Relaxed structures: CuSiAsS

Films of CuSiAsS with (11-20) faces were cut to different thicknesses. Each has the bulk's composition, and bare surfaces. Indices refer to the conventional cell of the ordered crystal (R3m). The in-plane lattice was held at the bulk's, and all atoms relaxed.

The (11-20) surface of CuSiAsS (R3m), 3.8 Å film, relaxed in r2SCAN:
8
Lattice="6.5398 0.0098 0 -2.1876 6.1606 0 0 0 14.8797" pbc="T T F"
S -0.974 5.16 6.208
As 3.266 2.233 6.433
Si 2.776 0.072 7.121
Cu 5.399 3.188 7.218
Cu 6.493 0.108 7.662
Si 1.682 3.152 7.759
As 2.172 5.313 8.447
S 0.119 2.08 8.671

The (11-20) surface of CuSiAsS (R3m), 3.8 Å film, relaxed in PBEsol:
8
Lattice="6.4863 0 0 -2.1789 6.1362 0 0 0 14.8797" pbc="T T F"
S -0.985 5.104 6.198
As 3.244 2.238 6.416
Si 2.72 0.092 7.152
Cu -1.101 3.156 7.225
Cu -0.012 0.088 7.655
Si 1.631 3.16 7.728
As 2.154 5.306 8.464
S 0.105 2.036 8.682

The (11-20) surface of CuSiAsS (R3m), 5.6 Å film, relaxed in r2SCAN:
12
Lattice="6.5398 0.0098 0 -2.1876 6.1606 0 0 0 16.7594" pbc="T T F"
As 3.071 2.325 6.318
S -1.015 5.257 6.269
Cu 5.161 3.201 7.021
Si 2.789 0.157 7.071
S 0.027 2.122 8.38
Si 2.069 2.868 8.38
As 2.316 5.279 8.38
Cu -1.753 5.963 8.38
Si 2.789 0.157 9.689
Cu 5.161 3.201 9.739
As 3.071 2.325 10.441
S -1.015 5.257 10.49

The (11-20) surface of CuSiAsS (R3m), 5.6 Å film, relaxed in PBEsol:
12
Lattice="6.4863 0 0 -2.1789 6.1362 0 0 0 16.7594" pbc="T T F"
As 3.051 2.324 6.302
S -1.043 5.234 6.274
Si 2.769 0.158 7.083
Cu 5.116 3.201 7.059
S 0.01 2.081 8.38
Si 2.06 2.829 8.38
As 2.316 5.243 8.38
Cu -1.743 5.921 8.38
Si 2.769 0.158 9.677
Cu 5.116 3.201 9.701
As 3.051 2.324 10.458
S -1.043 5.234 10.485

The (11-20) surface of CuSiAsS (R3m), 7.5 Å film, relaxed in r2SCAN:
16
Lattice="6.5398 0.0098 0 -2.1876 6.1606 0 0 0 18.6392" pbc="T T F"
S -1.064 5.189 6.158
As 3.054 2.317 6.308
Si 2.651 0.14 7.017
Cu 5.152 3.151 7.033
Cu -1.874 6.096 8.112
Si 2.048 2.974 8.294
As 2.198 5.385 8.352
S 0.039 2.206 8.473
S -1.055 5.286 10.166
As 3.292 2.304 10.287
Si 0.955 6.054 10.346
Cu -0.78 3.016 10.527
Cu 6.246 0.071 11.606
Si 1.557 3.22 11.622
As 1.96 5.398 12.331
S 0.03 2.109 12.481

The (11-20) surface of CuSiAsS (R3m), 7.5 Å film, relaxed in PBEsol:
16
Lattice="6.4863 0 0 -2.1789 6.1362 0 0 0 18.6392" pbc="T T F"
S -1.091 5.167 6.19
As 3.036 2.306 6.294
Si 2.622 0.145 7.067
Cu 5.099 3.15 7.074
Cu -1.872 6.068 8.146
Si 2.044 2.946 8.293
As 2.204 5.355 8.366
S 0.022 2.181 8.477
S -1.067 5.249 10.162
As 3.294 2.287 10.273
Si 0.954 6.014 10.346
Cu -0.782 3 10.493
Cu 6.189 0.082 11.566
Si 1.532 3.213 11.572
As 1.947 5.374 12.345
S -0.002 2.099 12.449

The (11-20) surface of CuSiAsS (R3m), 9.4 Å film, relaxed in r2SCAN:
20
Lattice="6.5398 0.0098 0 -2.1876 6.1606 0 0 0 20.5189" pbc="T T F"
S -1.072 5.2 6.185
As 3.005 2.327 6.313
Si 2.64 0.159 7.033
Cu 5.084 3.171 7.022
Cu -1.846 6.084 8.164
Si 1.973 2.946 8.307
As 2.217 5.357 8.327
S -0.023 2.194 8.406
As 3.238 2.336 10.259
Cu -1.034 3.064 10.259
S -1.01 5.35 10.259
Si 0.997 6.095 10.259
S -0.023 2.194 12.113
Si 1.973 2.946 12.212
As 2.217 5.357 12.192
Cu -1.846 6.084 12.355
Si 2.64 0.159 13.485
Cu 5.084 3.171 13.497
As 3.005 2.327 14.206
S -1.072 5.2 14.334

The (11-20) surface of CuSiAsS (R3m), 9.4 Å film, relaxed in PBEsol:
20
Lattice="6.4863 0 0 -2.1789 6.1362 0 0 0 20.5189" pbc="T T F"
S -1.096 5.18 6.225
As 2.983 2.318 6.308
Si 2.616 0.164 7.088
Cu 5.02 3.178 7.085
Cu -1.846 6.053 8.204
Si 1.958 2.916 8.312
As 2.225 5.324 8.337
S -0.047 2.165 8.418
As 3.229 2.324 10.259
Cu -0.999 3.06 10.259
S -1.023 5.315 10.259
Si 0.994 6.064 10.259
S -0.047 2.165 12.101
Si 1.958 2.916 12.207
As 2.225 5.324 12.182
Cu -1.846 6.053 12.315
Si 2.616 0.164 13.431
Cu 5.02 3.178 13.434
As 2.983 2.318 14.211
S -1.096 5.18 14.294
